Relaxed structures from a DFT study of TaCl5 adsorbed on hydroxylated monoclinic HfO2(-111), with 2.3 terminal OH and 2.3 bridging OH per nm²

They can include metastable forms and reference structures, such as a clean host or a free molecule. Learned potentials proposed many of the starting structures, and made any amorphous part.

A slab (Cl5H12Hf36O78Ta), relaxed in r2SCAN+rVV10 with the first 45 atoms held:
132
Lattice="11.8704 0 0 -4.9449 11.0328 0 0 0 32" pbc="T T F"
H 5.751 0.775 5.004
H 0.148 4.439 5
H 6.411 8.122 5.001
O 6.536 0.742 5.556
O 0.933 4.409 5.553
O 7.196 8.091 5.554
H 7.313 2.317 5.789
H 1.708 5.995 5.787
H -3.897 9.674 5.787
O 7.827 3.063 6.194
O 2.221 6.74 6.193
O -3.384 10.418 6.194
O 10.59 0.437 6.717
O 4.985 4.115 6.717
O -0.62 7.793 6.717
O 4.18 0.523 6.891
O -1.425 4.201 6.891
O 4.84 7.878 6.891
O 1.743 1.992 7.309
Hf 9.5 2.307 7.263
O 8.008 5.67 7.308
Hf 3.895 5.984 7.263
O 2.403 9.348 7.307
Hf -1.71 9.662 7.263
Hf 6.26 0.164 7.485
O 8.253 0.694 7.528
Hf 3.756 2.563 7.468
Hf 0.655 3.841 7.484
O 2.648 4.372 7.528
Hf -1.849 6.241 7.467
Hf 6.92 7.519 7.484
O -2.957 8.05 7.527
Hf 4.416 9.918 7.467
Hf 0.508 0.409 7.787
Hf 6.774 4.087 7.787
Hf 1.168 7.764 7.787
O 5.817 2.115 8.188
O 0.213 5.793 8.187
O 6.478 9.47 8.187
O -0.555 2.245 8.378
O 5.71 5.923 8.378
O 0.104 9.6 8.378
O 8.502 3.201 8.729
O 2.897 6.879 8.728
O -2.708 10.556 8.728
O 3.699 2.778 9.43
O -1.909 6.444 9.437
O 4.365 10.112 9.438
O 6.611 0.142 9.783
O 1.006 3.831 9.788
O 7.283 7.521 9.812
O 0.208 0.285 9.946
O 6.468 3.985 9.941
O 0.861 7.655 9.938
Hf 5.49 1.984 10.293
Hf -0.121 5.661 10.314
Hf 6.15 9.33 10.297
Hf -0.265 2.279 10.543
Hf 0.386 9.631 10.541
O 4.217 0.417 10.59
O -1.379 4.082 10.619
Hf 5.997 5.968 10.577
O 4.883 7.772 10.614
O 9.63 1.668 10.664
Hf 8.512 3.481 10.744
O 4.029 5.366 10.696
O -1.6 9.04 10.682
Hf -2.693 10.866 10.742
Hf 2.907 7.172 10.753
Hf 8.358 0.12 10.979
Hf 2.754 3.8 10.984
Hf -2.819 7.449 11.009
O 1.766 1.805 11.336
O 8.042 5.462 11.347
O 2.419 9.149 11.349
O 7.232 1.949 11.48
O 1.639 5.634 11.502
O -3.975 9.301 11.579
O 4.539 2.998 11.843
O -1.063 6.663 11.866
O 5.225 10.341 11.866
O -0.289 2.506 12.577
O 6.023 6.272 12.614
O 0.357 9.913 12.566
O 8.802 3.487 12.895
O 3.215 7.216 12.939
O -2.418 10.915 12.886
O 8.019 0.008 13.052
O 2.403 3.648 13.073
O -3.178 7.318 13.128
Hf 1.47 1.696 13.508
Hf 7.743 5.316 13.462
Hf 2.104 9.051 13.485
O 5.59 1.387 13.731
Hf -3.617 9.297 13.706
Hf 7.581 1.914 13.808
Hf 4.487 3.216 13.809
O -0.01 5.06 13.752
Hf 1.98 5.603 13.803
Hf 5.155 10.589 13.824
Hf -1.125 6.869 13.906
O 0.897 7.46 13.943
O 6.292 8.738 13.919
O 0.272 0.075 14.044
Hf -1.261 3.455 14.04
O 6.508 3.755 13.962
Hf -0.621 10.85 14.031
Hf 4.954 7.17 14.109
O 4.074 5.221 14.318
O 9.665 1.558 14.417
O -1.641 8.994 14.394
O -2.361 5.268 14.528
O 3.895 9.093 14.484
O 3.256 1.665 14.571
O 0.421 2.713 15.096
O 1.031 10.05 15.101
O 6.741 6.225 15.155
H 0.943 3.454 15.507
H 1.551 10.789 15.516
O 7.285 1.313 15.722
O 1.761 4.984 15.712
O -0.784 6.954 16.137
H 8.034 1.311 16.323
H 2.539 4.97 16.277
H -0.605 7.855 16.432
Cl 8.015 8.49 16.471
H -1.483 6.585 16.704
Cl 4.583 7.367 16.696
Ta 6.812 6.334 17.024
Cl 5.729 4.318 17.375
Cl 8.84 5.295 17.54
Cl 6.588 7.23 19.166

A slab (Cl5H12Hf36O78Ta), relaxed in r2SCAN+rVV10 with the first 45 atoms held:
132
Lattice="11.8704 0 0 -4.9449 11.0328 0 0 0 32" pbc="T T F"
H 5.751 0.775 5.004
H 0.148 4.439 5
H 6.411 8.122 5.001
O 6.536 0.742 5.556
O 0.933 4.409 5.553
O 7.196 8.091 5.554
H 7.313 2.317 5.789
H 1.708 5.995 5.787
H -3.897 9.674 5.787
O 7.827 3.063 6.194
O 2.221 6.74 6.193
O -3.384 10.418 6.194
O 10.59 0.437 6.717
O 4.985 4.115 6.717
O -0.62 7.793 6.717
O 4.18 0.523 6.891
O -1.425 4.201 6.891
O 4.84 7.878 6.891
O 1.743 1.992 7.309
Hf 9.5 2.307 7.263
O 8.008 5.67 7.308
Hf 3.895 5.984 7.263
O 2.403 9.348 7.307
Hf -1.71 9.662 7.263
Hf 6.26 0.164 7.485
O 8.253 0.694 7.528
Hf 3.756 2.563 7.468
Hf 0.655 3.841 7.484
O 2.648 4.372 7.528
Hf -1.849 6.241 7.467
Hf 6.92 7.519 7.484
O -2.957 8.05 7.527
Hf 4.416 9.918 7.467
Hf 0.508 0.409 7.787
Hf 6.774 4.087 7.787
Hf 1.168 7.764 7.787
O 5.817 2.115 8.188
O 0.213 5.793 8.187
O 6.478 9.47 8.187
O -0.555 2.245 8.378
O 5.71 5.923 8.378
O 0.104 9.6 8.378
O 8.502 3.201 8.729
O 2.897 6.879 8.728
O -2.708 10.556 8.728
O 3.703 2.77 9.434
O -1.899 6.445 9.434
O 4.361 10.138 9.432
O 6.621 0.156 9.789
O 1.015 3.843 9.799
O 7.271 7.5 9.788
O 0.202 0.307 9.945
O 6.465 3.976 9.938
O 0.865 7.646 9.944
Hf 5.5 1.973 10.293
Hf -0.116 5.655 10.289
Hf 6.146 9.346 10.307
Hf 5.991 5.957 10.547
Hf 0.397 9.639 10.546
O 4.224 0.41 10.588
Hf -0.271 2.292 10.582
O -1.386 4.092 10.582
O 4.878 7.767 10.586
O 9.641 1.691 10.719
O 4.003 5.359 10.68
Hf 2.913 7.188 10.74
O -1.572 9.018 10.688
Hf -2.694 10.837 10.744
Hf 8.513 3.503 10.757
Hf 8.376 0.119 11
Hf 2.763 3.786 10.981
Hf -2.856 7.468 10.976
O 1.778 1.786 11.334
O 8.017 5.477 11.345
O 2.428 9.155 11.336
O 7.246 1.96 11.509
O -3.968 9.303 11.486
O 1.62 5.636 11.557
O 4.544 2.992 11.845
O -1.061 6.608 11.87
O 5.188 10.328 11.86
O -0.205 2.682 12.614
O 5.956 6.218 12.58
O 0.388 9.934 12.568
O 8.822 3.575 12.937
O 3.22 7.219 12.893
O -2.37 10.87 12.901
O 2.411 3.664 13.085
O -3.19 7.354 13.051
O 3.068 11.001 13.087
Hf 1.496 1.657 13.451
Hf 7.718 5.377 13.499
Hf 2.145 9.065 13.489
Hf 2.022 5.645 13.7
O 6.252 8.729 13.747
O 0.255 0.073 13.83
O 5.61 1.39 13.762
Hf 7.605 1.938 13.796
Hf 4.499 3.207 13.807
Hf -1.115 6.919 13.816
Hf -3.624 9.271 13.787
O 0.891 7.481 13.89
Hf 5.147 10.574 13.866
O 6.506 3.778 13.988
Hf -0.588 10.832 14.05
Hf -1.295 3.504 14.135
O 0.093 5.08 14.102
Hf 5.005 7.164 14.068
O 9.681 1.581 14.214
O 3.987 5.212 14.392
O -1.536 8.912 14.398
O 3.271 1.669 14.523
O -2.351 5.402 14.509
O 3.909 8.994 14.572
O 6.666 6.379 15.101
O 1.089 10.049 15.105
O 0.416 2.397 15.178
H 7.191 7.128 15.506
H 1.619 10.788 15.507
O 7.39 1.314 15.704
O 7.961 8.614 15.686
O 2.123 6.272 15.904
H 1.382 6.812 16.203
H 8.159 1.294 16.284
H -3.173 8.646 16.302
H 2.219 5.53 16.533
Cl 10.656 0.014 16.592
Cl 10.194 3.449 16.744
Ta 0.298 1.898 16.985
Cl 2.025 0.362 17.082
Cl 1.792 3.655 17.577
Cl -0.379 1.814 19.215

A slab (Cl5H12Hf36O78Ta), relaxed in r2SCAN+rVV10 with the first 45 atoms held:
132
Lattice="11.8704 0 0 -4.9449 11.0328 0 0 0 32" pbc="T T F"
H 5.751 0.775 5.004
H 0.148 4.439 5
H 6.411 8.122 5.001
O 6.536 0.742 5.556
O 0.933 4.409 5.553
O 7.196 8.091 5.554
H 7.313 2.317 5.789
H 1.708 5.995 5.787
H -3.897 9.674 5.787
O 7.827 3.063 6.194
O 2.221 6.74 6.193
O -3.384 10.418 6.194
O 10.59 0.437 6.717
O 4.985 4.115 6.717
O -0.62 7.793 6.717
O 4.18 0.523 6.891
O -1.425 4.201 6.891
O 4.84 7.878 6.891
O 1.743 1.992 7.309
Hf 9.5 2.307 7.263
O 8.008 5.67 7.308
Hf 3.895 5.984 7.263
O 2.403 9.348 7.307
Hf -1.71 9.662 7.263
Hf 6.26 0.164 7.485
O 8.253 0.694 7.528
Hf 3.756 2.563 7.468
Hf 0.655 3.841 7.484
O 2.648 4.372 7.528
Hf -1.849 6.241 7.467
Hf 6.92 7.519 7.484
O -2.957 8.05 7.527
Hf 4.416 9.918 7.467
Hf 0.508 0.409 7.787
Hf 6.774 4.087 7.787
Hf 1.168 7.764 7.787
O 5.817 2.115 8.188
O 0.213 5.793 8.187
O 6.478 9.47 8.187
O -0.555 2.245 8.378
O 5.71 5.923 8.378
O 0.104 9.6 8.378
O 8.502 3.201 8.729
O 2.897 6.879 8.728
O -2.708 10.556 8.728
O 3.694 2.748 9.427
O -1.91 6.454 9.439
O 4.363 10.123 9.431
O 6.601 0.137 9.79
O 1.008 3.816 9.785
O 7.289 7.513 9.802
O 0.208 0.288 9.943
O 6.477 3.988 9.937
O 0.86 7.664 9.941
Hf 5.494 1.974 10.289
Hf -0.125 5.662 10.309
Hf 6.156 9.33 10.291
Hf -0.265 2.272 10.54
Hf 6.002 5.968 10.54
O 4.225 0.409 10.649
O -1.384 4.082 10.59
O 4.883 7.773 10.584
Hf 0.38 9.631 10.595
O 9.632 1.669 10.676
Hf 8.516 3.488 10.749
O 4.029 5.372 10.672
Hf 2.901 7.185 10.743
O -1.595 9.028 10.677
Hf -2.69 10.836 10.755
Hf 8.355 0.118 10.972
Hf 2.76 3.813 10.952
Hf -2.823 7.455 11.021
O 1.785 1.766 11.362
O 8.043 5.473 11.369
O 2.408 9.165 11.356
O 7.234 1.945 11.481
O 1.636 5.644 11.477
O -3.979 9.31 11.552
O 4.564 3.031 11.81
O 5.191 10.314 11.849
O -1.066 6.642 11.874
O -0.271 2.565 12.555
O 6.024 6.301 12.571
O 0.297 9.824 12.656
O 8.814 3.482 12.895
O 3.233 7.204 12.895
O 2.423 3.701 13.015
O -2.349 10.81 13.009
O 3.082 11.027 13.069
O -3.115 7.383 13.152
Hf 1.47 1.704 13.488
Hf 7.744 5.338 13.489
Hf 2.113 9.028 13.489
O 5.6 1.412 13.726
Hf 7.608 1.923 13.807
Hf 4.498 3.279 13.758
O -0.001 5.039 13.752
Hf 1.997 5.603 13.775
Hf -3.646 9.322 13.781
Hf 5.128 10.58 13.8
O 0.217 0.127 13.883
O 6.52 3.771 13.936
Hf -1.087 6.801 13.921
O 0.918 7.426 13.898
O 6.287 8.784 13.881
Hf -1.258 3.439 14.043
Hf 5.001 7.16 14.04
Hf -0.559 10.954 14.164
O 9.673 1.551 14.406
O 4.077 5.272 14.369
O 3.27 1.789 14.451
O 9.499 5.248 14.537
O 3.923 9.011 14.551
O -1.679 8.79 14.854
O 0.434 2.689 15.076
O 6.661 6.315 15.058
O 1.163 10.049 15.06
H 0.96 3.438 15.483
H 1.643 10.717 15.596
O 7.305 1.421 15.735
O 1.768 4.905 15.664
H 7.122 6.55 15.884
O -3.731 9.394 15.878
H 2.517 4.886 16.265
H 8.032 1.454 16.361
Cl -0.493 6.809 16.463
H 7.481 9.741 16.497
Cl 3.741 0.046 16.635
Ta -2.036 8.725 16.895
Cl 8.454 6.867 17.459
Cl -3.453 9.849 18.542
Cl -0.562 8.794 18.701

A slab (H12Hf36O78), relaxed in r2SCAN+rVV10 with the first 45 atoms held:
126
Lattice="11.8704 0 0 -4.9449 11.0328 0 0 0 28" pbc="T T F"
H 5.751 0.775 5.004
H 0.148 4.439 5
H 6.411 8.122 5.001
O 6.536 0.742 5.556
O 0.933 4.409 5.553
O 7.196 8.091 5.554
H 7.313 2.317 5.789
H 1.708 5.995 5.787
H -3.897 9.674 5.787
O 7.827 3.063 6.194
O 2.221 6.74 6.193
O -3.384 10.418 6.194
O 10.59 0.437 6.717
O 4.985 4.115 6.717
O -0.62 7.793 6.717
O 4.18 0.523 6.891
O -1.425 4.201 6.891
O 4.84 7.878 6.891
O 1.743 1.992 7.309
Hf 9.5 2.307 7.263
O 8.008 5.67 7.308
Hf 3.895 5.984 7.263
O 2.403 9.348 7.307
Hf -1.71 9.662 7.263
Hf 6.26 0.164 7.485
O 8.253 0.694 7.528
Hf 3.756 2.563 7.468
Hf 0.655 3.841 7.484
O 2.648 4.372 7.528
Hf -1.849 6.241 7.467
Hf 6.92 7.519 7.484
O -2.957 8.05 7.527
Hf 4.416 9.918 7.467
Hf 0.508 0.409 7.787
Hf 6.774 4.087 7.787
Hf 1.168 7.764 7.787
O 5.817 2.115 8.188
O 0.213 5.793 8.187
O 6.478 9.47 8.187
O -0.555 2.245 8.378
O 5.71 5.923 8.378
O 0.104 9.6 8.378
O 8.502 3.201 8.729
O 2.897 6.879 8.728
O -2.708 10.556 8.728
O 3.706 2.774 9.425
O -1.912 6.451 9.44
O 4.365 10.128 9.441
O 6.612 0.128 9.795
O 1.004 3.835 9.77
O 7.297 7.524 9.81
O 0.199 0.283 9.948
O 0.863 7.66 9.94
O 6.484 3.993 9.952
Hf 5.5 1.975 10.288
Hf -0.114 5.653 10.29
Hf 6.147 9.329 10.294
Hf -0.278 2.28 10.531
O 4.227 0.412 10.597
O -1.386 4.082 10.601
Hf 6.017 5.975 10.553
O 4.874 7.775 10.552
Hf 0.368 9.622 10.578
O 9.622 1.659 10.683
O 4.043 5.373 10.712
O -1.614 9.034 10.672
Hf -2.694 10.871 10.725
Hf 8.507 3.504 10.785
Hf 2.911 7.184 10.762
Hf 8.355 0.11 10.991
Hf 2.759 3.809 10.953
Hf -2.816 7.436 11.043
O 1.764 1.825 11.305
O 8.044 5.492 11.415
O 2.385 9.158 11.385
O 7.22 1.93 11.493
O 1.64 5.632 11.489
O -3.984 9.303 11.571
O 4.541 2.997 11.824
O -1.045 6.635 11.846
O 5.194 10.274 11.9
O -0.296 2.504 12.558
O 6.044 6.413 12.56
O 0.249 9.793 12.646
O -2.376 10.95 12.825
O 8.812 3.414 12.899
O 3.206 7.217 12.926
O 2.427 3.671 13.045
O 3.06 11.008 13.091
O -3.003 7.442 13.236
Hf 1.478 1.73 13.468
Hf 2.102 9.017 13.516
Hf 7.661 5.415 13.643
O 5.573 1.408 13.741
O 0.018 4.961 13.705
Hf -3.642 9.419 13.681
Hf 7.565 1.911 13.799
Hf 4.491 3.232 13.781
Hf 2.04 5.606 13.769
O 0.232 0.163 13.934
O 6.498 3.761 13.933
Hf -1.047 6.631 13.872
Hf 5.121 10.57 13.861
Hf -1.301 3.363 14.043
O 0.895 7.4 13.992
Hf 5.091 7.138 14.137
O 6.344 8.85 14.129
Hf -0.664 10.911 14.085
O 4.058 5.243 14.368
O 9.648 1.519 14.476
O 3.247 1.727 14.56
O 9.525 5.166 14.565
O 3.894 9.025 14.584
O 6.631 6.303 15.048
O -2.072 9.622 14.954
O 0.434 2.687 15.09
O 1.006 10.04 15.112
H 0.927 3.452 15.481
H 1.524 10.764 15.546
H -1.573 8.509 15.647
O 7.258 1.347 15.731
O 1.694 5.061 15.704
O -1.149 7.559 15.861
H -0.267 7.733 16.21
H 8.028 1.332 16.305
H 2.458 5.018 16.285
